Relaxed structures from a DFT study of As on O's site in HfZrO4 (P21)

They can include metastable forms and reference structures, such as a clean host or a free molecule. Learned potentials proposed many of the starting structures, and made any amorphous part.

A periodic cell (AsHf32O127Zr32, charge +2, atomic moments summing to 0.8 μB), relaxed in r2SCAN:
192
Lattice="10.1016 -10.1551 -0.0009 -10.1016 -10.1551 0.0009 -10.097 0 -10.5312" pbc="T T T"
Hf -19.141 -10.223 -10.524
Hf -13.978 -15.253 -10.394
Hf -8.95 -15.176 -10.403
Hf -13.936 -10.167 -10.39
Hf -3.871 -10.151 -10.368
Hf -8.923 -10.145 -10.353
Hf -13.986 -5.074 -10.351
Hf -8.926 -5.054 -10.354
O -2.874 -6.912 -9.86
O -7.905 -1.754 -9.858
O -7.907 -16.981 -9.815
O -12.905 -11.954 -9.831
O -7.894 -11.961 -9.831
O -2.885 -11.975 -9.846
O -12.948 -6.887 -9.826
O -7.892 -6.856 -9.835
O -5.225 -3.83 -9.351
O -10.149 -18.989 -9.345
O -5.265 -13.959 -9.321
O -10.293 -13.909 -9.324
O -15.34 -8.911 -9.307
O -10.304 -8.864 -9.327
O -5.232 -8.881 -9.332
O -10.28 -3.781 -9.321
O -10.392 -16.405 -9.201
O -15.227 -11.5 -9.163
O -0.263 -11.422 -9.215
O -5.235 -16.507 -9.119
O -10.261 -11.391 -9.123
O -5.233 -11.412 -9.13
O -10.276 -6.324 -9.137
O -5.232 -6.346 -9.133
O -12.993 -14.57 -8.633
O -8 -14.589 -8.58
O -2.891 -14.526 -8.609
O -13.045 -9.492 -8.564
O -7.934 -9.435 -8.615
O -2.856 -9.44 -8.62
O -7.924 -4.325 -8.622
Zr -8.968 -17.416 -8.073
Zr -13.875 -12.782 -8.07
Zr -8.913 -12.663 -8.056
Zr -3.874 -12.679 -8.067
Zr -13.93 -7.575 -8.069
Zr -8.908 -7.595 -8.065
Zr -3.865 -7.594 -8.068
Zr -8.88 -2.46 -8.064
As 1.852 -9.696 -7.816
Zr -11.3 -15.158 -7.703
Zr -6.227 -15.193 -7.728
Zr -15.877 -10.28 -7.716
Zr -1.201 -10.167 -7.739
Zr -11.266 -10.136 -7.73
Zr -6.226 -10.136 -7.732
Zr -6.236 -5.058 -7.739
Zr -11.253 -5.039 -7.742
O -12.2 -12.022 -7.207
O -7.189 -11.99 -7.196
O -2.163 -11.975 -7.198
O -12.24 -6.906 -7.193
O -7.202 -6.901 -7.19
O -2.144 -6.892 -7.19
O -7.038 -1.961 -7.223
O -7.206 -17.01 -7.141
O -4.857 -13.945 -6.661
O -9.907 -8.864 -6.67
O -4.85 -8.878 -6.669
O 0.241 -8.84 -6.662
O -9.892 -3.782 -6.675
O -4.848 -3.826 -6.662
O -9.908 -13.927 -6.648
O -14.913 -8.85 -6.58
O -4.842 -16.471 -6.473
O -9.945 -16.427 -6.454
O -9.887 -11.393 -6.466
O -4.846 -11.406 -6.46
O -9.899 -6.325 -6.472
O -4.843 -6.346 -6.465
O -14.811 -11.463 -6.432
O 0.14 -11.438 -6.404
O 2.763 -9.562 -6.153
O -7.239 -14.473 -5.958
O -2.189 -14.493 -5.976
O -7.239 -9.409 -5.96
O -2.172 -9.398 -5.964
O -2.219 -4.304 -5.969
O -12.273 -9.425 -5.947
O -7.229 -4.366 -5.939
Hf -6.181 -17.693 -5.419
Hf -11.254 -12.665 -5.425
Hf -6.213 -12.672 -5.434
Hf -1.194 -12.72 -5.425
Hf -11.262 -7.601 -5.438
Hf -6.217 -7.607 -5.438
Hf -1.208 -7.585 -5.416
Hf -6.222 -2.571 -5.427
Hf -8.913 -15.202 -5.082
Hf -3.865 -15.204 -5.1
Hf -8.917 -10.138 -5.096
Hf -3.876 -10.138 -5.092
Hf -8.926 -5.072 -5.1
Hf -3.889 -5.073 -5.09
Hf 1.09 -10.212 -4.965
Hf -13.93 -10.131 -5.032
O -2.856 -17.025 -4.569
O 2.196 -11.972 -4.561
O -7.895 -11.948 -4.566
O -2.853 -11.941 -4.565
O -7.899 -6.882 -4.559
O -2.852 -6.869 -4.554
O 2.201 -6.883 -4.578
O -2.812 -1.763 -4.53
O -0.191 -13.958 -4.061
O -5.244 -13.944 -4.063
O -10.297 -8.877 -4.074
O -5.247 -8.872 -4.058
O 4.812 -8.872 -4.066
O -5.242 -3.81 -4.052
O -0.195 -3.799 -4.066
O -0.231 -8.877 -4.04
O -5.245 -16.481 -3.892
O -0.188 -16.494 -3.874
O -10.271 -11.417 -3.874
O 4.876 -11.415 -3.869
O -5.229 -6.342 -3.852
O -0.173 -6.339 -3.866
O -5.236 -11.4 -3.85
O -0.182 -11.428 -3.816
O -2.889 -14.513 -3.353
O 2.175 -9.439 -3.389
O -2.914 -19.567 -3.319
O -7.943 -14.524 -3.344
O 2.157 -14.541 -3.329
O -7.945 -9.45 -3.312
O -2.905 -9.443 -3.329
O -2.889 -4.367 -3.344
Zr -3.88 -17.732 -2.796
Zr -8.914 -12.695 -2.82
Zr -3.87 -12.672 -2.799
Zr 1.203 -12.71 -2.775
Zr -8.917 -7.595 -2.812
Zr -3.88 -7.608 -2.78
Zr 1.185 -7.591 -2.792
Zr -3.874 -2.538 -2.795
Zr -6.236 -15.212 -2.466
Zr -1.189 -15.225 -2.477
Zr -11.312 -10.157 -2.508
Zr -6.238 -10.146 -2.455
Zr 3.883 -10.141 -2.457
Zr -6.232 -5.078 -2.455
Zr -1.185 -5.071 -2.468
Zr -1.2 -10.132 -2.44
O -2.164 -17.06 -1.922
O -7.225 -11.966 -1.911
O -2.169 -11.962 -1.916
O 2.9 -11.977 -1.927
O -7.205 -6.925 -1.899
O -2.155 -6.916 -1.923
O 2.898 -6.905 -1.932
O -2.175 -1.832 -1.922
O -4.873 -13.957 -1.414
O 0.174 -13.963 -1.406
O -9.946 -8.902 -1.449
O -4.896 -8.884 -1.378
O 0.193 -8.876 -1.398
O 5.246 -8.874 -1.405
O -4.87 -3.807 -1.39
O 0.174 -3.803 -1.405
O -9.942 -11.449 -1.268
O -4.866 -16.494 -1.222
O 0.205 -16.508 -1.216
O -4.864 -11.423 -1.195
O 0.204 -11.417 -1.194
O 5.246 -11.409 -1.208
O -4.859 -6.347 -1.183
O 0.208 -6.332 -1.206
O -2.202 -14.488 -0.709
O 2.84 -14.467 -0.702
O -2.189 -9.397 -0.684
O 2.85 -9.409 -0.713
O 7.929 -9.438 -0.689
O -2.207 -4.361 -0.694
O 2.844 -4.323 -0.717
O -7.298 -9.407 -0.577
Hf -1.184 -17.77 -0.185
Hf -6.226 -12.714 -0.174
Hf -1.159 -12.679 -0.177
Hf 3.884 -12.677 -0.17
Hf -1.151 -7.588 -0.171
Hf 3.872 -7.616 -0.164
Hf -1.217 -2.567 -0.171
Hf -6.236 -7.609 -0.144

A periodic cell (AsHf32O127Zr32, charge +5), relaxed in r2SCAN:
192
Lattice="10.1016 -10.1551 -0.0009 -10.1016 -10.1551 0.0009 -10.097 0 -10.5312" pbc="T T T"
Hf -13.977 -15.224 -10.381
Hf -8.921 -15.219 -10.404
Hf -13.939 -10.157 -10.36
Hf -3.906 -10.108 -10.378
Hf -13.993 -5.1 -10.352
Hf -8.955 -5.082 -10.422
Hf -8.92 -10.158 -10.341
O -7.943 -6.916 -9.878
O -7.829 -16.948 -9.842
O -12.943 -11.965 -9.817
O -7.885 -11.964 -9.797
O -12.937 -6.881 -9.829
O -2.867 -6.839 -9.845
O -7.878 -1.859 -9.67
O -2.632 -11.742 -9.596
O -10.305 -14.02 -9.324
O -5.267 -13.963 -9.317
O -15.328 -8.881 -9.303
O -10.287 -8.858 -9.32
O -5.267 -8.877 -9.33
O -5.248 -3.806 -9.299
O -10.178 -3.594 -9.267
O -10.315 -16.664 -9.188
O -0.083 -10.573 -9.226
O -10.297 -6.253 -9.154
O -5.193 -16.488 -9.109
O -15.286 -11.423 -9.128
O -10.268 -11.437 -9.089
O -5.193 -11.413 -9.146
O -5.244 -6.342 -9.147
O -7.94 -19.424 -8.88
O -2.865 -14.479 -8.653
O -2.908 -9.291 -8.685
O -7.85 -4.585 -8.687
O -7.979 -14.61 -8.585
O -13.004 -14.539 -8.605
O -12.989 -9.463 -8.583
O -7.947 -9.436 -8.589
Zr -8.781 -17.524 -8.095
Zr -13.907 -12.699 -8.055
Zr -3.979 -12.743 -8.062
Zr -13.913 -7.595 -8.056
Zr -8.917 -7.572 -8.072
Zr -3.897 -7.572 -8.066
Zr -8.911 -12.714 -8.039
As 1.14 -10.349 -7.876
Zr -8.539 -2.962 -7.823
Zr -11.306 -15.25 -7.736
Zr -6.214 -15.204 -7.713
Zr -1.636 -10.435 -7.735
Zr -16.104 -10.151 -7.703
Zr -11.246 -10.141 -7.714
Zr -6.255 -10.144 -7.724
Zr -6.112 -5.131 -7.696
Zr -11.3 -5.037 -7.703
O 0.123 -8.964 -7.277
O -7.138 -17.018 -7.153
O -12.218 -11.997 -7.181
O -7.19 -12.015 -7.175
O -12.228 -6.887 -7.18
O -7.183 -6.917 -7.174
O -2.182 -6.883 -7.18
O -6.962 -1.873 -7.181
O -2.271 -12.193 -7.073
O -9.914 -14.006 -6.664
O -4.877 -8.882 -6.671
O -4.857 -13.972 -6.638
O -14.948 -8.863 -6.615
O -9.896 -8.866 -6.642
O -9.954 -3.776 -6.588
O -4.833 -3.807 -6.61
O -9.878 -16.574 -6.488
O -4.832 -16.498 -6.454
O -14.843 -11.377 -6.465
O -4.847 -11.424 -6.453
O -9.878 -6.32 -6.479
O -9.875 -11.435 -6.432
O -4.847 -6.342 -6.449
O -0.086 -11.285 -6.273
O 2.707 -9.446 -6.143
O -7.392 -4.178 -6.15
O -7.249 -14.483 -5.96
O -2.254 -9.405 -6.038
O -2.181 -4.344 -5.982
O -2.184 -14.563 -5.916
O -12.271 -9.4 -5.95
O -7.238 -9.441 -5.936
Hf -1.229 -7.629 -5.465
Hf -6.187 -17.746 -5.402
Hf -11.262 -12.703 -5.437
Hf -6.23 -12.696 -5.409
Hf -11.245 -7.605 -5.422
Hf -6.234 -7.64 -5.429
Hf -6.12 -2.516 -5.402
Hf -1.214 -12.74 -5.309
Hf -8.921 -15.247 -5.103
Hf -3.873 -15.247 -5.072
Hf -8.927 -10.151 -5.061
Hf -3.911 -10.154 -5.063
Hf -8.938 -5.093 -5.058
Hf -3.849 -5.071 -5.08
Hf -13.902 -10.14 -5.046
Hf 1.245 -10.272 -4.904
O 2.241 -12.002 -4.554
O -7.884 -6.855 -4.55
O -2.803 -6.857 -4.563
O 2.22 -6.881 -4.577
O -2.852 -17.055 -4.542
O -7.872 -11.948 -4.484
O -2.838 -11.902 -4.496
O -2.818 -1.793 -4.534
O -0.152 -8.912 -4.203
O 4.851 -8.893 -4.058
O -5.249 -3.829 -4.06
O -0.189 -3.82 -4.071
O -5.249 -13.964 -4.039
O -0.18 -13.981 -4.008
O -10.297 -8.887 -4.009
O -5.233 -8.88 -4.046
O -5.249 -16.511 -3.875
O -0.175 -16.508 -3.871
O 4.889 -11.427 -3.862
O -5.2 -6.353 -3.866
O -0.182 -6.368 -3.896
O -10.278 -11.436 -3.832
O -5.24 -11.427 -3.835
O -0.11 -11.469 -3.728
O -7.946 -14.522 -3.355
O 2.194 -14.535 -3.376
O -2.85 -9.412 -3.375
O -2.889 -19.6 -3.296
O -2.887 -14.498 -3.339
O -7.925 -9.418 -3.323
O 2.214 -9.435 -3.338
O -2.886 -4.363 -3.343
Zr -3.895 -17.76 -2.809
Zr -8.948 -12.737 -2.816
Zr -3.865 -12.688 -2.768
Zr -8.895 -7.607 -2.778
Zr -3.838 -7.598 -2.796
Zr 1.182 -7.61 -2.819
Zr -3.877 -2.545 -2.787
Zr 1.231 -12.74 -2.708
Zr -6.24 -15.235 -2.467
Zr -1.175 -15.201 -2.477
Zr -6.163 -10.085 -2.485
Zr -6.213 -5.079 -2.474
Zr -1.182 -5.12 -2.514
Zr -11.292 -10.164 -2.437
Zr -1.193 -10.175 -2.442
Zr 3.907 -10.151 -2.43
O -2.171 -17.033 -1.927
O -2.17 -11.974 -1.877
O 2.922 -11.963 -1.914
O -7.189 -6.877 -1.907
O -2.147 -6.913 -1.917
O 2.879 -6.898 -1.933
O -2.249 -1.795 -1.845
O -7.454 -11.698 -1.676
O 0.175 -13.974 -1.384
O -4.901 -13.948 -1.378
O -4.777 -8.869 -1.391
O 0.186 -8.902 -1.446
O 5.246 -8.88 -1.388
O 0.133 -3.863 -1.414
O -4.871 -3.808 -1.383
O -9.873 -8.936 -1.279
O -4.869 -16.491 -1.216
O 0.196 -16.505 -1.238
O -4.904 -11.421 -1.2
O 5.263 -11.422 -1.176
O 0.205 -6.369 -1.232
O -4.831 -6.333 -1.208
O 0.082 -1.392 -1.218
O 0.205 -11.445 -1.135
O -7.121 -9.296 -0.768
O 2.796 -4.243 -0.752
O -2.208 -14.493 -0.71
O 2.814 -14.438 -0.734
O -2.167 -9.429 -0.68
O 2.859 -9.433 -0.698
O 7.911 -9.356 -0.684
O -2.227 -4.337 -0.709
Hf -1.27 -17.716 -0.289
Hf -8.624 -10.455 -0.274
Hf 3.864 -12.68 -0.173
Hf -6.157 -7.574 -0.17
Hf -1.159 -7.621 -0.172
Hf 3.844 -7.622 -0.172
Hf -1.267 -2.645 -0.192
Hf -6.186 -12.72 -0.132
Hf -1.163 -12.7 -0.137

A periodic cell (AsHf32O127Zr32, charge +4, atomic moments summing to 0.7 μB), relaxed in r2SCAN:
192
Lattice="10.1016 -10.1551 -0.0009 -10.1016 -10.1551 0.0009 -10.097 0 -10.5312" pbc="T T T"
Hf -19.085 -10.242 -10.517
Hf -13.965 -15.253 -10.393
Hf -8.934 -15.195 -10.388
Hf -13.927 -10.178 -10.389
Hf -3.863 -10.152 -10.364
Hf -13.983 -5.068 -10.357
Hf -8.91 -5.093 -10.389
Hf -8.911 -10.155 -10.338
O -7.892 -17.019 -9.8
O -12.898 -11.955 -9.825
O -7.885 -11.969 -9.812
O -2.852 -11.962 -9.817
O -12.927 -6.878 -9.813
O -7.88 -6.866 -9.828
O -2.843 -6.909 -9.847
O -7.888 -1.753 -9.819
O -10.027 -19.015 -9.313
O -5.255 -13.956 -9.313
O -10.285 -13.934 -9.315
O -15.334 -8.878 -9.3
O -10.304 -8.88 -9.309
O -5.212 -8.879 -9.315
O -10.284 -3.816 -9.345
O -5.222 -3.825 -9.345
O -10.347 -16.435 -9.168
O -0.217 -11.445 -9.173
O -5.224 -16.496 -9.131
O -15.226 -11.484 -9.136
O -10.251 -11.408 -9.106
O -5.215 -11.412 -9.124
O -10.26 -6.341 -9.134
O -5.218 -6.346 -9.135
O -12.988 -14.576 -8.62
O -7.98 -14.6 -8.577
O -2.893 -14.535 -8.605
O -7.92 -9.436 -8.602
O -2.839 -9.425 -8.618
O -7.913 -4.335 -8.645
O -13.08 -9.512 -8.532
Zr -8.967 -17.491 -8.091
Zr -13.858 -12.776 -8.074
Zr -3.883 -12.69 -8.061
Zr -8.899 -7.608 -8.05
Zr -3.855 -7.584 -8.069
Zr -13.916 -7.547 -8.071
Zr -8.975 -2.636 -8.118
Zr -8.902 -12.68 -8.045
Zr -11.286 -15.179 -7.701
Zr -6.223 -15.212 -7.73
Zr -15.778 -10.175 -7.723
Zr -1.251 -10.211 -7.74
Zr -11.261 -10.146 -7.717
Zr -6.21 -10.139 -7.722
Zr -11.288 -5.095 -7.74
Zr -6.209 -5.072 -7.744
As 1.835 -10.1 -7.534
O -7.207 -1.601 -7.265
O -7.182 -17.131 -7.18
O -12.197 -12.025 -7.194
O -7.178 -11.992 -7.185
O -2.139 -11.988 -7.184
O -12.23 -6.924 -7.174
O -7.198 -6.872 -7.17
O -2.118 -6.919 -7.179
O -4.86 -13.951 -6.662
O -9.893 -8.879 -6.658
O -4.817 -8.874 -6.656
O 0.433 -8.948 -6.74
O -9.945 -3.82 -6.691
O -4.889 -3.784 -6.671
O -9.902 -13.958 -6.641
O -9.905 -16.493 -6.471
O -4.844 -16.466 -6.473
O -9.877 -11.41 -6.458
O -4.826 -11.411 -6.454
O -14.859 -8.815 -6.54
O -9.891 -6.341 -6.459
O -4.837 -6.323 -6.469
O -14.832 -11.439 -6.444
O 0.21 -11.443 -6.394
O 2.813 -9.592 -6.06
O -7.228 -14.511 -5.961
O -2.199 -14.493 -5.968
O -7.221 -9.402 -5.956
O -2.102 -9.413 -5.961
O -2.219 -4.314 -5.975
O -7.295 -4.209 -6.017
O -12.246 -9.445 -5.926
Hf -6.167 -17.688 -5.392
Hf -11.243 -12.674 -5.418
Hf -6.203 -12.685 -5.432
Hf -1.191 -12.743 -5.406
Hf -11.245 -7.618 -5.415
Hf -6.2 -7.613 -5.428
Hf -1.215 -7.58 -5.394
Hf -6.198 -2.534 -5.397
Hf -8.908 -15.219 -5.082
Hf -3.865 -15.21 -5.088
Hf -8.898 -10.149 -5.091
Hf -3.856 -10.14 -5.081
Hf -8.912 -5.078 -5.1
Hf -3.885 -5.059 -5.089
Hf -13.903 -10.131 -5.007
Hf 1.106 -10.226 -4.831
O -2.844 -17.029 -4.555
O -7.878 -11.956 -4.558
O -2.829 -11.942 -4.556
O -7.869 -6.855 -4.554
O -2.839 -6.856 -4.554
O 2.21 -6.896 -4.573
O 2.228 -11.963 -4.517
O -2.811 -1.775 -4.53
O -0.169 -13.968 -4.065
O -5.232 -13.945 -4.056
O -10.272 -8.884 -4.06
O -5.225 -8.871 -4.051
O -5.26 -3.789 -4.071
O -0.192 -3.808 -4.064
O -0.221 -8.874 -4.032
O 4.822 -8.872 -4.044
O -5.237 -16.482 -3.884
O -0.168 -16.504 -3.863
O -10.258 -11.424 -3.866
O -5.21 -11.398 -3.85
O 4.892 -11.415 -3.86
O -5.209 -6.332 -3.855
O -0.169 -6.34 -3.871
O -0.168 -11.445 -3.782
O -2.894 -19.574 -3.3
O -7.937 -14.534 -3.35
O -2.876 -14.517 -3.344
O 2.177 -14.547 -3.341
O -7.921 -9.444 -3.311
O -2.883 -9.436 -3.33
O 2.187 -9.43 -3.33
O -2.902 -4.37 -3.345
Zr -3.867 -17.734 -2.787
Zr -8.903 -12.705 -2.816
Zr -3.857 -12.68 -2.787
Zr -8.901 -7.601 -2.802
Zr -3.869 -7.606 -2.771
Zr 1.192 -7.581 -2.775
Zr -3.863 -2.539 -2.784
Zr 1.226 -12.738 -2.738
Zr -6.228 -15.211 -2.462
Zr -1.183 -15.242 -2.466
Zr -11.28 -10.159 -2.495
Zr -6.22 -10.15 -2.456
Zr -6.222 -5.082 -2.452
Zr -1.188 -5.072 -2.477
Zr -1.2 -10.138 -2.41
Zr 3.91 -10.144 -2.429
O -2.141 -17.079 -1.904
O -7.226 -11.955 -1.894
O -2.165 -11.959 -1.896
O 2.915 -11.979 -1.908
O -7.19 -6.919 -1.893
O -2.143 -6.92 -1.916
O 2.903 -6.898 -1.916
O -2.168 -1.831 -1.917
O -4.866 -13.958 -1.406
O 0.183 -13.983 -1.395
O -9.918 -8.912 -1.435
O -4.876 -8.886 -1.373
O 0.204 -8.88 -1.383
O 5.272 -8.88 -1.384
O -4.868 -3.808 -1.39
O 0.177 -3.818 -1.413
O -4.851 -16.498 -1.219
O 0.218 -16.521 -1.197
O -9.929 -11.458 -1.25
O -4.857 -11.427 -1.185
O 0.214 -11.431 -1.174
O 5.262 -11.415 -1.194
O -4.84 -6.345 -1.19
O 0.211 -6.343 -1.214
O -2.192 -14.492 -0.703
O 2.844 -14.474 -0.7
O 7.964 -9.451 -0.66
O -2.182 -9.401 -0.662
O 2.874 -9.418 -0.691
O -2.208 -4.349 -0.703
O 2.848 -4.314 -0.719
O -7.265 -9.408 -0.563
Hf -1.162 -17.793 -0.178
Hf -6.219 -12.71 -0.17
Hf -1.146 -12.691 -0.161
Hf 3.887 -12.68 -0.158
Hf -6.215 -7.599 -0.161
Hf -1.137 -7.599 -0.161
Hf 3.886 -7.623 -0.156
Hf -1.219 -2.568 -0.192

A periodic cell (AsHf32O127Zr32, charge +7), relaxed in r2SCAN:
192
Lattice="10.1016 -10.1551 -0.0009 -10.1016 -10.1551 0.0009 -10.097 0 -10.5312" pbc="T T T"
Hf -8.934 -5.137 -10.453
Hf -13.969 -15.245 -10.377
Hf -8.931 -15.227 -10.374
Hf -13.934 -10.174 -10.364
Hf -8.924 -10.158 -10.316
Hf -3.911 -10.098 -10.35
Hf -14.014 -5.108 -10.331
O -7.957 -6.952 -9.861
O -7.838 -16.98 -9.81
O -12.951 -11.962 -9.791
O -7.875 -11.946 -9.756
O -12.941 -6.866 -9.782
O -2.864 -6.83 -9.819
O -7.786 -2.002 -9.726
O -2.54 -11.685 -9.552
O -10.299 -14.008 -9.315
O -5.256 -13.956 -9.294
O -15.331 -8.878 -9.327
O -10.312 -8.874 -9.291
O -5.271 -8.878 -9.306
O -5.247 -3.82 -9.298
O -10.189 -3.693 -9.337
O -10.306 -16.63 -9.167
O -5.202 -16.495 -9.085
O -15.293 -11.446 -9.09
O -10.284 -11.44 -9.058
O -5.148 -11.414 -9.108
O -10.303 -6.287 -9.138
O -5.256 -6.346 -9.131
O -7.942 -19.56 -8.766
O 0.253 -11.083 -8.806
O -2.843 -14.432 -8.664
O -2.896 -9.258 -8.687
O -7.88 -4.628 -8.7
O -7.978 -14.611 -8.57
O -12.997 -14.522 -8.602
O -13.037 -9.463 -8.555
O -7.958 -9.432 -8.561
Zr -8.775 -17.509 -8.058
Zr -8.929 -7.584 -8.051
Zr -13.904 -12.731 -8.031
Zr -8.919 -12.705 -8.014
Zr -3.953 -12.734 -8.014
Zr -13.924 -7.598 -8.024
Zr -3.911 -7.568 -8.045
Zr -8.695 -2.989 -8.009
Zr -1.609 -10.425 -7.817
Zr -16.11 -10.111 -7.83
Zr -11.303 -15.25 -7.731
Zr -6.217 -15.188 -7.695
Zr -6.262 -10.151 -7.707
Zr -11.269 -10.131 -7.691
Zr -11.324 -5.07 -7.71
Zr -6.142 -5.137 -7.7
O -0.051 -8.901 -7.571
As 1.193 -10.23 -7.491
O -7.602 -1.351 -7.254
O -7.198 -12.005 -7.15
O -7.117 -17.007 -7.116
O -12.298 -11.931 -7.127
O -12.252 -6.868 -7.147
O -7.221 -6.87 -7.131
O -2.207 -6.854 -7.149
O -2.212 -12.142 -7.032
O -9.938 -13.996 -6.654
O -4.879 -8.88 -6.657
O -4.852 -13.959 -6.622
O -15.111 -8.85 -6.609
O -9.93 -8.859 -6.606
O -4.891 -3.798 -6.61
O -10.022 -3.713 -6.643
O -9.882 -16.583 -6.466
O -9.898 -6.293 -6.464
O -5.014 -1.243 -6.451
O -4.803 -16.474 -6.425
O -9.911 -11.425 -6.405
O -4.845 -11.424 -6.428
O -4.873 -6.336 -6.435
O 0.113 -11.088 -6.298
O 2.143 -9.293 -6.242
O -7.45 -3.988 -6.241
O -2.224 -9.434 -6.039
O -2.218 -4.305 -5.994
O -7.249 -14.473 -5.949
O -2.186 -14.525 -5.901
O -12.351 -9.353 -5.942
O -7.26 -9.421 -5.927
Hf -1.253 -7.641 -5.463
Hf -11.282 -12.698 -5.412
Hf -6.244 -12.684 -5.384
Hf -11.255 -7.597 -5.39
Hf -6.246 -7.641 -5.407
Hf -6.149 -17.637 -5.341
Hf -1.227 -12.76 -5.296
Hf -6.168 -2.562 -5.319
Hf -8.929 -15.228 -5.088
Hf -3.901 -10.149 -5.061
Hf -8.933 -5.084 -5.07
Hf -3.852 -5.075 -5.083
Hf -3.861 -15.216 -5.045
Hf -13.94 -10.172 -5.035
Hf -8.937 -10.147 -5.035
Hf 1.206 -10.271 -4.643
O -2.835 -17.02 -4.498
O 2.271 -11.965 -4.455
O -7.889 -11.928 -4.47
O -2.836 -11.911 -4.487
O -7.872 -6.809 -4.525
O -2.802 -6.848 -4.55
O 2.241 -6.821 -4.528
O -2.871 -1.803 -4.544
O -0.194 -8.893 -4.109
O 4.847 -8.883 -4.063
O -5.261 -3.82 -4.061
O -0.209 -3.812 -4.066
O -5.246 -13.96 -4.034
O -0.156 -13.991 -4.022
O -10.319 -8.879 -3.968
O -5.236 -8.876 -4.041
O -5.219 -16.497 -3.85
O -0.158 -16.496 -3.86
O -0.176 -6.354 -3.886
O -10.298 -11.428 -3.785
O -5.243 -11.423 -3.817
O 4.88 -11.433 -3.806
O -5.199 -6.344 -3.846
O -0.147 -11.499 -3.696
O -7.945 -14.48 -3.353
O 2.231 -14.507 -3.408
O -2.862 -9.417 -3.36
O -2.906 -19.629 -3.29
O -2.86 -14.464 -3.336
O -7.927 -9.388 -3.311
O 2.291 -9.328 -3.299
O -2.909 -4.365 -3.345
Zr -3.874 -17.776 -2.792
Zr -8.965 -12.727 -2.793
Zr -3.868 -12.677 -2.762
Zr -3.849 -7.605 -2.782
Zr 1.162 -7.57 -2.779
Zr -3.878 -2.55 -2.758
Zr -8.912 -7.61 -2.747
Zr 1.241 -12.788 -2.647
Zr -6.251 -15.238 -2.465
Zr -1.186 -15.218 -2.467
Zr -6.185 -10.089 -2.472
Zr -6.216 -5.096 -2.454
Zr -1.211 -5.129 -2.525
Zr -1.229 -10.164 -2.387
Zr 3.935 -10.153 -2.381
Zr -11.288 -10.148 -2.384
O -2.165 -17.044 -1.902
O 2.903 -11.936 -1.866
O -7.206 -6.873 -1.88
O -2.159 -6.928 -1.897
O 2.856 -6.866 -1.889
O -2.197 -11.948 -1.837
O -2.24 -1.81 -1.843
O -7.47 -11.696 -1.671
O -4.88 -13.978 -1.4
O 0.152 -13.995 -1.372
O -4.8 -8.875 -1.389
O 0.191 -8.907 -1.409
O 5.262 -8.886 -1.359
O 0.116 -3.874 -1.43
O -4.899 -3.815 -1.374
O -4.867 -16.51 -1.205
O 0.196 -16.509 -1.214
O -4.901 -11.43 -1.19
O -9.86 -8.945 -1.206
O 0.174 -6.378 -1.224
O -4.84 -6.337 -1.187
O 0.198 -11.46 -1.105
O 5.279 -11.437 -1.135
O 0.062 -1.379 -1.11
O 2.82 -4.29 -0.756
O -2.213 -14.498 -0.702
O 2.781 -14.413 -0.735
O 2.866 -9.434 -0.669
O 7.92 -9.354 -0.65
O -7.137 -9.325 -0.706
O -2.269 -4.359 -0.731
O -2.184 -9.415 -0.648
Hf -1.257 -17.709 -0.252
Hf -6.144 -12.776 -0.168
Hf -8.581 -10.537 -0.155
Hf -6.173 -7.576 -0.171
Hf 3.842 -7.624 -0.152
Hf -1.3 -2.69 -0.209
Hf -1.175 -12.704 -0.114
Hf 3.86 -12.68 -0.141
Hf -1.17 -7.619 -0.142
